Relaxed point defects in Sr3P2O8 (R-3m)

Each is one defect in a periodic cell, named by the atoms that it adds and removes. Nearby atoms may have rearranged, and its site needn't be the most stable one. Unless it was free, the lattice is the bulk crystal's, which may come from another functional.

One O vacancy (O47P12Sr18, charge +2), loosely relaxed in r2SCAN:
77
Lattice="-2.6953 -7.7806 6.6073 -8.0859 1.5561 6.6073 -8.0859 -1.5561 -6.6073" pbc="T T T"
O -9.512 -2.389 -4.802
Sr -8.04 -1.584 -2.501
O -9.566 -3.853 -2.07
O -10.822 -1.656 -2.142
O -6.667 -3.839 -1.978
O -5.357 -1.694 -1.982
P -10.829 -3.101 -1.591
P -5.379 -3.151 -1.46
O -10.809 -6.208 -0.05
O -10.861 -3.072 -0.055
O -13.564 -1.464 -0.057
O -2.959 -1.398 -0.142
Sr -10.613 -9.072 -0.002
Sr -13.31 -4.747 0.002
Sr -8.09 -4.598 0.003
O -7.991 -1.622 -0.002
Sr -10.724 -0.083 -0.011
O -5.381 -3.163 0.067
P -2.097 -1.9 0.972
P -10.755 -6.184 1.485
P -7.986 -1.581 1.529
P -13.503 -1.536 1.465
O -2.681 -3.034 1.791
O -14.899 -5.508 1.936
O -6.644 -5.53 1.932
O -13.521 -3.012 1.933
O -10.747 -7.633 2.023
O -12.01 -5.464 2.026
O -9.495 -5.447 1.968
O -12.202 -0.868 1.968
O -14.734 -0.802 2.039
O -9.229 -0.808 2.022
O -8.02 -3.017 2.103
O -6.685 -0.9 2.057
Sr -13.402 -7.738 2.501
Sr -8.086 -7.741 2.506
Sr -5.338 -3.247 2.45
Sr -10.79 -3.089 2.483
Sr -16.004 -3.223 2.644
Sr -10.877 0.053 4.004
Sr -13.416 -4.713 4.115
Sr -2.652 -4.689 4.078
Sr -8.088 -4.647 4.139
Sr -5.481 0.043 4.202
O -4.016 -2.245 4.465
O -12.007 -7.018 4.626
O -9.489 -7.01 4.628
O -6.629 -6.931 4.614
O -4.105 -6.866 4.633
O -10.747 -4.839 4.576
O -16.136 -4.749 4.644
O -5.436 -4.721 4.586
O -12.243 -2.365 4.609
O -14.866 -6.925 4.682
O -9.514 -2.187 4.697
O -8.215 -0.005 4.715
P -10.752 -6.281 5.134
P -5.387 -6.173 5.14
P -16.14 -6.205 5.157
O -7.073 -2.166 5.277
P -8.367 -1.4 5.301
Sr -8.073 -7.777 6.547
O -8.148 -4.77 6.545
O -13.373 -4.692 6.531
Sr -10.889 -3.416 6.589
O -16.249 -6.209 6.681
O -10.758 -6.238 6.666
O -5.389 -6.127 6.668
O -8.829 -1.134 6.874
P -13.468 -4.714 8.055
P -8.058 -4.742 8.067
O -13.483 -6.169 8.564
O -7.958 -6.201 8.609
O -12.219 -3.994 8.634
O -9.326 -4.044 8.621
Sr -10.798 -6.233 9.131
O -9.293 -5.379 11.178

One O vacancy (O47P12Sr18, charge +1, atomic moments summing to 0.5 μB), loosely relaxed in r2SCAN:
77
Lattice="-2.6953 -7.7806 6.6073 -8.0859 1.5561 6.6073 -8.0859 -1.5561 -6.6073" pbc="T T T"
O -9.561 -2.343 -4.653
Sr -8.059 -1.572 -2.511
O -10.823 -1.636 -2.071
O -6.638 -3.854 -1.973
O -9.538 -3.811 -2.016
O -5.385 -1.669 -1.96
P -10.812 -3.085 -1.528
P -5.384 -3.123 -1.431
O -10.795 -6.167 -0.075
O -8.014 -1.553 -0.07
O -13.538 -1.521 -0.052
O -2.909 -1.432 -0.062
Sr -13.395 -4.685 -0.01
Sr -8.086 -4.657 -0.013
O -10.853 -3.066 0.003
Sr -10.78 -0.013 -0.006
O -5.405 -3.133 0.098
P -2.681 -1.574 1.429
P -10.766 -6.199 1.455
P -13.493 -1.551 1.477
P -8.024 -1.561 1.459
O -14.902 -5.501 1.946
O -2.706 -3.021 1.94
O -10.764 -7.659 1.962
O -12.021 -5.479 2.007
O -9.506 -5.476 1.973
O -6.637 -5.514 1.964
O -13.486 -3.013 1.975
O -8.068 -3.015 1.985
O -6.731 -0.879 1.997
O -14.745 -0.829 2.028
O -12.218 -0.837 1.983
O -9.27 -0.804 1.971
Sr -8.081 -7.767 2.508
Sr -13.42 -7.672 2.533
Sr -16.131 -3.158 2.521
Sr -5.447 -3.222 2.534
Sr -10.771 -3.097 2.487
Sr -8.097 -4.666 4.109
Sr -2.684 -4.695 4.101
Sr -13.451 -4.638 4.112
Sr -10.801 -0.001 4.081
Sr -5.458 0.03 4.161
O -3.98 -2.25 4.519
O -12.031 -6.971 4.638
O -9.517 -6.964 4.592
O -14.898 -6.922 4.637
O -6.649 -6.939 4.632
O -16.178 -4.756 4.621
O -10.776 -4.785 4.616
O -5.374 -4.773 4.619
O -9.381 -2.274 4.613
O -8.096 -0.099 4.632
O -4.13 -6.963 4.658
O -12.208 -2.293 4.654
O -6.865 -2.295 4.722
P -10.77 -6.238 5.139
P -16.163 -6.207 5.153
P -5.388 -6.222 5.168
P -8.139 -1.549 5.178
Sr -8.142 -7.741 6.545
O -13.432 -4.708 6.538
O -8.124 -4.74 6.539
Sr -18.8 -7.756 6.611
Sr -10.761 -3.217 6.605
O -16.184 -6.202 6.681
O -10.732 -6.24 6.669
O -5.399 -6.186 6.695
O -8.24 -1.501 6.705
P -13.462 -4.696 8.064
P -8.061 -4.721 8.066
O -7.988 -6.182 8.6
O -13.472 -6.146 8.597
O -12.205 -3.971 8.604
O -9.33 -4.027 8.617
Sr -10.797 -6.235 9.127
O -9.33 -5.394 11.232

One P vacancy (O48P11Sr18, charge -5), loosely relaxed in r2SCAN:
77
Lattice="-2.6953 -7.7806 6.6073 -8.0859 1.5561 6.6073 -8.0859 -1.5561 -6.6073" pbc="T T T"
O -9.595 -2.34 -4.61
Sr -8.074 -1.501 -2.722
O -10.829 -1.668 -2.069
O -5.348 -1.676 -2.06
O -9.599 -3.878 -2.008
O -6.581 -3.885 -2
P -10.813 -3.093 -1.477
P -5.365 -3.1 -1.47
O -8.094 -1.561 -0.501
O -10.813 -6.127 -0.114
O -2.604 -1.67 -0.058
O -10.692 -2.984 0.047
O -13.572 -1.686 -0.05
Sr -8.102 -3.945 0.125
O -5.486 -2.999 0.055
Sr -6.036 -0.377 0.12
Sr -10.152 -0.35 0.116
P -10.806 -6.188 1.396
P -13.451 -1.576 1.475
P -2.726 -1.569 1.468
O -10.782 -7.652 1.889
O -9.543 -5.455 1.929
O -6.63 -5.486 1.901
O -12.159 -0.854 1.883
O -4.016 -0.845 1.878
O -14.922 -5.56 2.049
O -12.061 -5.489 1.973
O -14.665 -0.791 2.006
O -13.435 -3.001 2.066
O -2.742 -2.993 2.058
O -8.086 -2.986 2.33
O -9.321 -0.837 2.327
O -6.852 -0.846 2.337
Sr -8.036 -7.716 2.446
Sr -13.505 -7.761 2.465
Sr -10.738 -3.103 2.507
Sr -5.431 -3.112 2.515
Sr -16.189 -3.167 2.722
P -8.09 -1.555 3.302
Sr -13.453 -4.688 4.141
Sr -8.073 -4.628 4.095
Sr -10.745 -0.001 4.085
Sr -5.438 -0.008 4.096
Sr -2.751 -4.733 4.16
O -9.323 -2.268 4.272
O -6.859 -2.274 4.279
O -8.09 -0.128 4.28
O -9.513 -6.919 4.533
O -14.897 -6.96 4.632
O -6.671 -6.961 4.609
O -12.036 -6.888 4.556
O -4.156 -6.964 4.705
O -16.176 -4.798 4.717
O -5.426 -4.78 4.683
O -10.744 -4.74 4.708
O -12.161 -2.267 4.727
O -4.019 -2.259 4.721
P -10.759 -6.22 5.11
P -16.152 -6.262 5.209
P -5.44 -6.243 5.199
O -13.385 -4.64 6.5
Sr -6.022 -2.764 6.491
Sr -10.146 -2.739 6.487
Sr -8.075 0.836 6.482
O -10.742 -6.373 6.637
O -8.13 -4.52 6.575
O -16.145 -6.323 6.719
O -5.487 -6.254 6.712
O -8.084 -1.552 7.103
P -13.432 -4.65 8.014
P -8.113 -4.673 8.102
O -8.129 -6.153 8.503
O -13.447 -6.113 8.529
O -12.201 -3.933 8.605
O -9.359 -3.973 8.68
Sr -10.802 -6.268 9.116
O -9.33 -5.439 11.283

One P vacancy (O48P11Sr18, charge -4, atomic moments summing to 0.9 μB), relaxed in r2SCAN:
77
Lattice="-2.6953 -7.7806 6.6073 -8.0859 1.5561 6.6073 -8.0859 -1.5561 -6.6073" pbc="T T T"
O -9.566 -2.351 -4.614
Sr -8.075 -1.499 -2.689
O -10.801 -1.658 -2.057
O -5.376 -1.67 -2.051
O -9.566 -3.862 -2.004
O -6.611 -3.874 -1.995
P -10.79 -3.087 -1.473
P -5.385 -3.098 -1.468
O -8.093 -1.563 -0.42
O -10.806 -6.134 -0.108
O -13.582 -1.683 -0.053
O -2.599 -1.668 -0.06
Sr -8.102 -4.069 0.144
O -10.68 -2.985 0.052
O -5.492 -3.001 0.058
Sr -10.255 -0.29 0.131
Sr -5.932 -0.319 0.131
P -10.804 -6.199 1.403
P -13.474 -1.581 1.472
P -2.705 -1.571 1.466
O -10.784 -7.665 1.895
O -9.539 -5.469 1.939
O -6.632 -5.488 1.9
O -12.185 -0.856 1.89
O -3.992 -0.845 1.886
O -14.923 -5.542 2.033
O -12.061 -5.496 1.973
O -2.716 -2.999 2.05
O -14.697 -0.807 2.003
O -13.462 -3.011 2.056
O -8.086 -2.981 2.321
O -9.32 -0.841 2.319
O -6.855 -0.845 2.327
Sr -13.504 -7.756 2.47
Sr -8.04 -7.722 2.453
Sr -10.743 -3.103 2.506
Sr -5.428 -3.111 2.512
Sr -16.188 -3.171 2.686
P -8.089 -1.553 3.301
Sr -13.454 -4.694 4.135
Sr -8.075 -4.63 4.097
Sr -10.749 -0.001 4.092
Sr -5.435 -0.008 4.099
Sr -2.747 -4.728 4.153
O -9.321 -2.265 4.276
O -6.858 -2.27 4.283
O -8.092 -0.127 4.28
O -9.516 -6.938 4.549
O -14.898 -6.953 4.633
O -6.673 -6.962 4.617
O -12.035 -6.909 4.572
O -4.155 -6.961 4.706
O -16.174 -4.785 4.712
O -10.749 -4.753 4.712
O -5.423 -4.778 4.681
O -12.185 -2.268 4.718
O -3.992 -2.256 4.716
P -10.761 -6.232 5.122
P -16.154 -6.251 5.203
P -5.439 -6.241 5.198
O -13.389 -4.647 6.499
Sr -10.243 -2.793 6.474
Sr -5.925 -2.82 6.476
Sr -8.074 0.946 6.46
O -10.742 -6.379 6.648
O -8.13 -4.516 6.564
O -16.151 -6.315 6.714
O -5.485 -6.246 6.713
O -8.085 -1.555 7.027
P -13.434 -4.652 8.014
P -8.111 -4.662 8.09
O -13.451 -6.114 8.532
O -8.123 -6.141 8.5
O -12.2 -3.931 8.596
O -9.356 -3.956 8.664
Sr -10.797 -6.261 9.113
O -9.333 -5.425 11.274

One interstitial O atom (O49P12Sr18, charge -2), loosely relaxed in r2SCAN:
79
Lattice="-2.6953 -7.7806 6.6073 -8.0859 1.5561 6.6073 -8.0859 -1.5561 -6.6073" pbc="T T T"
O -9.548 -2.471 -4.664
Sr -8.086 -1.59 -2.546
O -9.556 -3.896 -2.065
O -6.724 -3.857 -1.993
O -10.717 -1.676 -1.951
O -5.477 -1.679 -1.902
P -10.747 -3.133 -1.442
P -5.478 -3.141 -1.41
O -10.78 -6.223 -0.076
O -8.041 -1.531 -0.136
Sr -8.189 -4.738 -0.019
O -2.942 -1.506 -0.008
O -10.621 -3.186 0.077
O -5.506 -3.176 0.115
O -12.879 -1.209 0.065
P -8.086 -1.576 1.391
P -10.831 -6.256 1.452
P -2.801 -1.574 1.509
P -13.282 -1.444 1.515
O -15.009 -5.473 1.934
O -8.105 -3.042 1.869
O -13.355 -2.939 1.919
O -14.615 -0.76 1.918
O -9.347 -0.846 1.888
O -10.827 -7.718 1.955
O -12.106 -5.546 1.962
O -9.585 -5.531 2.019
O -6.695 -5.513 1.972
O -2.842 -3.025 2.018
O -6.839 -0.866 1.971
O -3.981 -0.791 2.125
Sr -16.131 -3.09 2.284
O -12.138 -0.777 2.306
Sr -13.546 -7.817 2.548
Sr -10.732 -3.084 2.532
Sr -8.063 -7.764 2.557
Sr -5.497 -3.125 2.565
Sr -2.716 -4.676 4.073
Sr -13.496 -4.641 4.074
Sr -8.19 -4.626 4.133
Sr -10.773 -0.098 4.201
Sr -5.49 -0.071 4.352
O -16.234 -4.773 4.549
O -9.414 -2.334 4.471
O -12.069 -7.004 4.596
O -9.555 -6.988 4.65
O -6.663 -6.958 4.625
O -14.89 -6.881 4.648
O -10.845 -4.826 4.625
O -7.013 -2.532 4.574
O -8.348 -0.155 4.57
O -4.14 -6.956 4.669
O -5.389 -4.784 4.656
O -12.315 -2.332 4.685
O -3.983 -2.246 4.713
P -10.828 -6.276 5.154
P -16.167 -6.188 5.167
P -5.411 -6.237 5.175
P -8.118 -1.589 5.291
O -6.881 -0.893 6.211
O -13.48 -4.681 6.54
Sr -8.052 -7.77 6.647
Sr -13.439 -7.732 6.625
O -8.176 -4.871 6.571
Sr -10.858 -3.164 6.581
Sr -5.485 -3.067 6.577
Sr -8.081 1.43 6.582
O -10.868 -6.277 6.683
O -5.452 -6.252 6.704
O -16.143 -6.06 6.69
O -8.818 -1.937 6.683
P -13.505 -4.668 8.071
P -8.163 -4.739 8.092
O -13.492 -6.117 8.602
O -9.443 -4.057 8.614
O -12.268 -3.933 8.619
O -8.081 -6.158 8.7
Sr -10.835 -6.323 9.168
O -9.319 -5.444 11.323

One interstitial O atom (O49P12Sr18, charge -1, atomic moments summing to 0.9 μB), loosely relaxed in r2SCAN:
79
Lattice="-2.6953 -7.7806 6.6073 -8.0859 1.5561 6.6073 -8.0859 -1.5561 -6.6073" pbc="T T T"
O -9.54 -2.464 -4.667
Sr -8.086 -1.576 -2.524
O -9.56 -3.889 -2.046
O -6.704 -3.854 -1.998
O -10.746 -1.671 -1.966
O -5.446 -1.676 -1.922
P -10.768 -3.127 -1.454
P -5.454 -3.137 -1.427
O -10.793 -6.239 -0.068
O -8.034 -1.538 -0.109
Sr -8.154 -4.708 -0.013
O -2.907 -1.499 -0.033
O -13.076 -1.334 0.008
Sr -10.805 -0.005 0.02
Sr -5.361 0.007 0.028
O -10.673 -3.162 0.07
O -5.479 -3.178 0.1
P -8.078 -1.568 1.418
P -10.816 -6.25 1.461
P -2.784 -1.569 1.486
P -13.335 -1.48 1.513
O -14.993 -5.465 1.948
O -8.091 -3.031 1.907
O -9.337 -0.831 1.911
O -10.812 -7.707 1.98
O -12.086 -5.535 1.978
O -9.564 -5.522 2.004
O -6.694 -5.516 1.978
O -13.37 -2.958 1.967
O -2.825 -3.026 1.988
O -6.828 -0.854 1.993
O -14.632 -0.768 1.967
O -3.976 -0.798 2.098
O -12.133 -0.784 2.185
Sr -16.156 -3.096 2.366
Sr -13.517 -7.807 2.539
Sr -10.748 -3.11 2.52
Sr -5.466 -3.133 2.544
Sr -8.076 -7.766 2.551
Sr -13.495 -4.657 4.082
Sr -2.708 -4.675 4.079
Sr -8.153 -4.642 4.119
Sr -10.781 -0.068 4.157
Sr -5.463 -0.049 4.207
O -9.402 -2.326 4.437
O -12.067 -6.994 4.626
O -6.661 -6.955 4.629
O -14.901 -6.915 4.637
O -16.227 -4.784 4.578
O -10.833 -4.813 4.619
O -5.399 -4.779 4.644
O -6.963 -2.432 4.624
O -8.261 -0.151 4.617
O -9.549 -6.979 4.651
O -4.141 -6.956 4.657
O -12.285 -2.317 4.664
O -3.994 -2.249 4.687
P -10.818 -6.26 5.16
P -16.174 -6.214 5.16
P -5.407 -6.232 5.169
P -8.174 -1.609 5.219
O -13.473 -4.667 6.545
O -7.072 -0.989 6.524
O -8.143 -4.823 6.56
Sr -10.913 -3.205 6.597
Sr -5.423 -3.114 6.609
O -8.824 -1.928 6.637
Sr -8.086 1.519 6.612
O -10.839 -6.237 6.688
O -5.428 -6.232 6.699
O -16.155 -6.132 6.687
P -13.51 -4.677 8.076
P -8.144 -4.721 8.083
O -13.499 -6.129 8.596
O -9.427 -4.035 8.599
O -12.267 -3.948 8.627
O -8.077 -6.148 8.674
Sr -10.835 -6.288 9.147
O -9.329 -5.452 11.292

One interstitial Sr atom (O48P12Sr19, charge +2), loosely relaxed in r2SCAN:
79
Lattice="-2.6953 -7.7806 6.6073 -8.0859 1.5561 6.6073 -8.0859 -1.5561 -6.6073" pbc="T T T"
O -9.521 -2.075 -4.543
Sr -8.077 -1.675 -2.55
O -9.526 -3.799 -2.063
O -5.222 -1.727 -2.025
O -6.581 -3.861 -1.93
O -10.83 -1.642 -1.949
P -5.299 -3.157 -1.471
P -10.791 -3.104 -1.492
O -10.788 -6.099 -0.147
Sr -13.344 -4.672 -0.063
Sr -8.224 -4.58 -0.05
O -8.001 -1.739 -0.114
O -13.489 -1.516 -0.089
O -10.768 -3.181 0.037
O -2.744 -1.068 0.04
O -5.154 -3.094 0.058
P -10.771 -6.161 1.383
P -8.052 -1.586 1.402
P -13.475 -1.545 1.435
P -2.729 -1.164 1.602
O -10.734 -7.621 1.85
O -6.695 -5.476 1.828
O -14.98 -5.397 1.816
O -12.035 -5.461 1.946
O -9.52 -5.438 1.928
O -9.312 -0.809 1.861
O -6.803 -0.826 1.92
O -13.49 -3 1.953
O -8.062 -3.001 2.025
O -14.735 -0.823 1.975
O -12.206 -0.831 1.956
O -2.742 -2.643 2.053
O -3.994 -0.476 2.087
Sr -8.153 -7.78 2.376
Sr -13.489 -7.591 2.436
Sr -10.762 -3.071 2.449
Sr -16.14 -3.069 2.485
Sr -5.412 -3.044 2.51
Sr -10.842 0.233 3.905
Sr -8.071 -4.655 3.984
Sr -13.515 -4.636 4.009
Sr -2.71 -4.628 4.046
Sr -5.321 0.072 4.118
O -12.04 -7.195 4.429
O -9.482 -7.223 4.415
O -10.745 -5.06 4.441
O -14.911 -6.88 4.518
O -16.162 -4.705 4.549
O -5.413 -4.699 4.47
O -9.293 -2.222 4.521
O -8.058 -0.035 4.524
O -6.675 -6.869 4.572
O -4.166 -6.891 4.634
O -12.152 -2.427 4.622
O -3.956 -2.27 4.569
O -6.774 -2.211 4.665
P -10.753 -6.538 4.894
P -16.172 -6.162 5.059
P -5.425 -6.113 5.093
P -8.044 -1.477 5.069
O -8.321 -4.622 6.439
Sr -13.527 -7.763 6.538
O -10.738 -6.626 6.455
O -13.36 -4.801 6.504
Sr -10.636 -1.753 6.458
Sr -18.817 -7.713 6.565
Sr -8.082 -7.736 6.554
O -16.159 -6.197 6.584
O -5.478 -5.961 6.609
O -8.201 -1.355 6.601
Sr -10.923 -4.377 6.65
P -13.521 -4.672 8.035
P -8.177 -4.546 7.968
O -8.254 -5.975 8.525
O -9.409 -3.721 8.479
O -13.525 -6.112 8.583
O -12.265 -3.941 8.588
Sr -10.72 -6.371 9.195
O -9.356 -5.321 11.147

One interstitial Sr atom (O48P12Sr19, charge +1, atomic moments summing to 0.6 μB), loosely relaxed in r2SCAN:
79
Lattice="-2.6953 -7.7806 6.6073 -8.0859 1.5561 6.6073 -8.0859 -1.5561 -6.6073" pbc="T T T"
O -9.514 -2.101 -4.551
Sr -8.08 -1.643 -2.562
O -9.526 -3.806 -2.054
O -5.292 -1.673 -2.062
O -6.641 -3.825 -1.976
O -10.817 -1.642 -1.95
P -10.788 -3.105 -1.49
P -5.352 -3.115 -1.534
O -10.789 -6.095 -0.15
Sr -13.366 -4.668 -0.055
Sr -8.197 -4.593 -0.055
O -8.024 -1.731 -0.126
O -13.494 -1.517 -0.106
O -10.768 -3.168 0.039
O -5.21 -3.068 -0.002
O -2.757 -1.049 0.041
P -10.773 -6.156 1.38
P -8.057 -1.591 1.392
P -13.484 -1.541 1.418
P -2.724 -1.197 1.589
O -10.744 -7.619 1.841
O -6.716 -5.517 1.84
O -12.034 -5.454 1.942
O -14.925 -5.439 1.864
O -9.519 -5.437 1.919
O -13.505 -2.997 1.93
O -14.746 -0.817 1.947
O -12.217 -0.82 1.93
O -9.322 -0.834 1.865
O -6.804 -0.838 1.904
O -8.042 -3.014 1.993
O -2.732 -2.672 2.038
O -3.989 -0.513 2.094
Sr -8.145 -7.77 2.397
Sr -13.482 -7.611 2.456
Sr -16.158 -3.082 2.472
Sr -10.768 -3.073 2.462
Sr -5.394 -3.059 2.493
Sr -10.852 0.236 3.922
Sr -8.077 -4.65 3.997
Sr -13.498 -4.626 4.022
Sr -2.707 -4.632 4.032
Sr -5.336 0.07 4.1
O -12.048 -7.155 4.446
O -9.49 -7.185 4.418
O -14.905 -6.888 4.55
O -10.746 -5.026 4.457
O -5.431 -4.688 4.498
O -12.233 -2.366 4.514
O -9.241 -2.294 4.475
O -8.089 -0.043 4.522
O -6.674 -6.861 4.591
O -4.155 -6.87 4.632
O -16.149 -4.71 4.568
O -3.955 -2.269 4.579
O -6.751 -2.182 4.652
P -10.757 -6.499 4.918
P -16.168 -6.166 5.079
P -5.419 -6.109 5.103
P -8.054 -1.492 5.051
Sr -10.7 -1.781 6.391
Sr -13.499 -7.757 6.548
O -10.731 -6.627 6.468
O -13.349 -4.747 6.511
O -8.267 -4.64 6.499
Sr -8.085 -7.741 6.553
O -16.155 -6.19 6.604
O -5.455 -5.964 6.62
O -8.209 -1.4 6.586
Sr -10.86 -4.333 6.698
P -13.506 -4.662 8.045
P -8.127 -4.595 8.031
O -13.481 -6.112 8.568
O -8.186 -6.036 8.558
O -12.306 -3.884 8.63
O -9.334 -3.793 8.592
Sr -10.725 -6.371 9.174
O -9.35 -5.332 11.176
Sr -10.763 -6.173 13.16

O in place of one Sr atom (O49P12Sr17, charge -2), loosely relaxed in r2SCAN:
78
Lattice="-2.6953 -7.7806 6.6073 -8.0859 1.5561 6.6073 -8.0859 -1.5561 -6.6073" pbc="T T T"
O -9.245 -2.186 -3.794
O -6.576 -3.911 -1.981
O -5.286 -1.698 -1.996
O -9.617 -3.949 -1.887
O -10.934 -1.688 -1.897
P -10.824 -3.135 -1.392
P -5.371 -3.129 -1.444
O -2.951 -1.83 -0.208
O -10.773 -6.146 -0.123
O -13.407 -1.633 -0.131
Sr -8.045 -4.477 -0.008
O -8.067 -1.506 0.049
Sr -10.585 -0.074 -0.016
Sr -5.605 -0.098 -0.036
O -10.763 -3.093 0.141
O -5.479 -3.081 0.094
P -2.845 -1.659 1.277
P -10.748 -6.126 1.403
P -13.4 -1.582 1.389
O -1.46 -0.854 1.365
P -8.064 -1.533 1.564
O -10.733 -7.575 1.907
O -9.494 -5.399 1.932
O -12.135 -0.87 1.921
O -14.643 -0.816 1.864
O -3.952 -0.831 1.901
O -6.636 -5.481 2.01
O -11.997 -5.412 1.961
O -13.434 -3.012 1.971
O -2.694 -2.987 2.005
O -14.883 -5.556 2.074
O -8.066 -2.989 2.085
O -9.309 -0.792 2.102
O -6.797 -0.824 2.104
Sr -13.183 -7.888 2.647
Sr -8.34 -7.928 2.633
Sr -5.423 -3.152 2.58
Sr -10.783 -3.112 2.572
Sr -16.136 -2.735 2.663
Sr -10.799 0.038 4.043
Sr -13.507 -4.663 4.096
Sr -8.068 -4.695 4.122
Sr -2.629 -4.609 4.081
Sr -5.328 0.019 4.082
O -12.044 -6.809 4.631
O -9.474 -6.837 4.613
O -5.412 -4.783 4.622
O -9.329 -2.233 4.646
O -6.629 -6.978 4.75
O -14.854 -6.932 4.726
O -4.111 -6.939 4.663
O -16.111 -4.741 4.722
O -10.722 -4.701 4.672
O -12.187 -2.332 4.702
O -6.823 -2.27 4.668
O -4.004 -2.322 4.695
O -8.046 -0.065 4.735
P -10.753 -6.174 5.148
P -16.128 -6.205 5.191
P -5.368 -6.215 5.214
P -8.071 -1.536 5.215
Sr -18.631 -7.576 6.556
O -13.497 -4.675 6.553
O -8.03 -4.591 6.574
Sr -10.668 -3.109 6.622
O -16.282 -6.287 6.711
O -10.736 -6.234 6.685
O -5.301 -6.129 6.732
Sr -5.475 -3.167 6.654
O -8.094 -1.609 6.74
P -13.481 -4.668 8.076
P -8.055 -4.671 8.11
O -13.442 -6.116 8.608
O -8.119 -6.149 8.557
O -9.33 -3.956 8.626
O -12.209 -3.925 8.581
Sr -10.751 -6.178 9.144
O -9.272 -5.353 11.157

O in place of one Sr atom (O49P12Sr17, charge -4), loosely relaxed in r2SCAN:
78
Lattice="-2.6953 -7.7806 6.6073 -8.0859 1.5561 6.6073 -8.0859 -1.5561 -6.6073" pbc="T T T"
Sr -8.103 -3.7 -3.782
O -8.088 -1.512 -3.097
O -6.53 -4.011 -1.953
O -10.926 -1.719 -1.985
O -9.632 -3.934 -1.91
O -5.247 -1.788 -1.927
P -5.342 -3.223 -1.396
P -10.831 -3.132 -1.39
O -13.16 -1.808 -0.251
O -10.878 -5.8 -0.228
O -2.992 -1.916 -0.232
Sr -8.026 -4.474 0
Sr -5.666 -0.167 -0.02
Sr -10.619 -0.112 -0.017
O -5.501 -3.178 0.132
O -10.682 -2.999 0.129
O -8.043 -1.484 0.081
P -13.322 -1.68 1.249
P -10.784 -5.99 1.274
P -2.868 -1.661 1.258
O -10.742 -7.478 1.544
O -14.605 -0.915 1.508
O -1.622 -0.832 1.487
P -8.082 -1.533 1.593
O -4.101 -0.949 1.836
O -9.531 -5.324 1.877
O -13.395 -3.06 1.923
O -12.133 -0.926 1.894
O -6.621 -5.465 2.01
O -12.005 -5.377 1.983
O -2.747 -3.01 2.004
O -14.912 -5.615 2.069
O -8.079 -2.993 2.094
O -9.342 -0.804 2.105
O -6.832 -0.823 2.152
Sr -5.393 -3.161 2.594
Sr -10.795 -3.112 2.607
Sr -12.669 -8.156 2.832
Sr -8.85 -8.248 2.823
Sr -13.637 -4.73 4.026
Sr -2.537 -4.582 4.006
Sr -10.901 0.066 4
Sr -5.274 0.071 3.984
Sr -8.057 -4.771 4.07
O -4.156 -6.963 4.6
O -5.449 -4.803 4.592
O -9.337 -2.221 4.592
O -9.496 -6.775 4.694
O -12.076 -6.687 4.72
O -10.678 -4.643 4.71
O -12.164 -2.403 4.732
O -6.839 -2.312 4.665
O -4.008 -2.326 4.719
O -8.023 -0.082 4.653
O -14.923 -6.966 4.782
O -6.657 -6.994 4.816
O -16.181 -4.779 4.797
P -5.379 -6.221 5.208
P -10.764 -6.09 5.221
P -8.078 -1.54 5.17
P -16.197 -6.247 5.269
O -13.572 -4.698 6.53
O -8.033 -4.571 6.555
Sr -10.586 -3.04 6.639
O -10.749 -6.162 6.749
O -5.22 -6.108 6.71
Sr -5.507 -3.236 6.65
O -8.143 -1.555 6.693
O -16.353 -6.345 6.771
P -13.493 -4.675 8.05
P -8.077 -4.703 8.092
O -8.188 -6.187 8.496
O -12.21 -3.928 8.526
O -13.407 -6.121 8.582
O -9.359 -4.01 8.617
Sr -10.785 -6.173 9.157
O -9.335 -5.382 11.196
Sr -10.756 -6.161 13.113

O in place of one Sr atom (O49P12Sr17, charge -1, atomic moments summing to 0.9 μB), loosely relaxed in r2SCAN:
78
Lattice="-2.6953 -7.7806 6.6073 -8.0859 1.5561 6.6073 -8.0859 -1.5561 -6.6073" pbc="T T T"
O -9.187 -2.132 -3.596
O -10.786 -1.763 -2.063
O -6.544 -3.909 -1.967
O -5.274 -1.684 -1.988
O -9.59 -4.043 -1.871
P -10.787 -3.201 -1.438
P -5.342 -3.115 -1.437
O -10.827 -6.126 -0.133
O -13.412 -1.637 -0.14
O -2.791 -1.648 -0.143
Sr -7.974 -4.562 0.006
O -8.071 -1.515 0.032
Sr -10.588 -0.11 -0.022
Sr -5.63 -0.087 -0.047
O -5.412 -3.064 0.103
O -10.802 -3.018 0.077
P -2.855 -1.627 1.345
P -10.765 -6.133 1.391
P -13.432 -1.585 1.384
P -8.075 -1.55 1.546
O -1.531 -0.664 1.641
O -10.761 -7.588 1.883
O -9.508 -5.408 1.908
O -14.706 -0.855 1.854
O -4.026 -0.886 1.942
O -12.186 -0.846 1.921
O -6.628 -5.505 2.036
O -12.009 -5.42 1.974
O -13.443 -3.015 1.971
O -2.617 -2.963 2.01
O -14.869 -5.54 2.063
O -8.057 -3.007 2.068
O -9.336 -0.833 2.086
O -6.824 -0.819 2.095
Sr -8.356 -7.94 2.62
Sr -13.269 -7.707 2.594
Sr -5.452 -3.165 2.584
Sr -10.776 -3.101 2.553
Sr -16.082 -2.913 2.667
Sr -10.809 0.043 4.037
Sr -8.077 -4.702 4.119
Sr -2.659 -4.68 4.081
Sr -13.459 -4.636 4.13
Sr -5.364 0.009 4.07
O -12.065 -6.808 4.632
O -9.493 -6.839 4.594
O -5.422 -4.778 4.628
O -3.983 -2.333 4.646
O -14.868 -6.999 4.72
O -6.648 -6.971 4.734
O -4.128 -6.936 4.657
O -16.066 -4.776 4.696
O -10.742 -4.701 4.659
O -12.148 -2.299 4.704
O -6.823 -2.254 4.694
O -9.328 -2.234 4.657
O -8.055 -0.061 4.695
P -10.766 -6.176 5.137
P -16.126 -6.235 5.183
P -5.389 -6.215 5.206
P -8.08 -1.518 5.215
Sr -18.677 -7.619 6.532
O -13.512 -4.652 6.56
O -8.052 -4.561 6.574
Sr -5.437 -3.153 6.636
Sr -10.651 -3.135 6.624
O -16.287 -6.293 6.701
O -10.736 -6.228 6.675
O -5.328 -6.144 6.727
O -8.119 -1.527 6.747
P -13.47 -4.675 8.084
P -8.05 -4.659 8.106
O -8.094 -6.137 8.55
O -13.406 -6.13 8.588
O -12.2 -3.923 8.581
O -9.311 -3.936 8.645
Sr -10.761 -6.205 9.131
O -9.285 -5.365 11.155
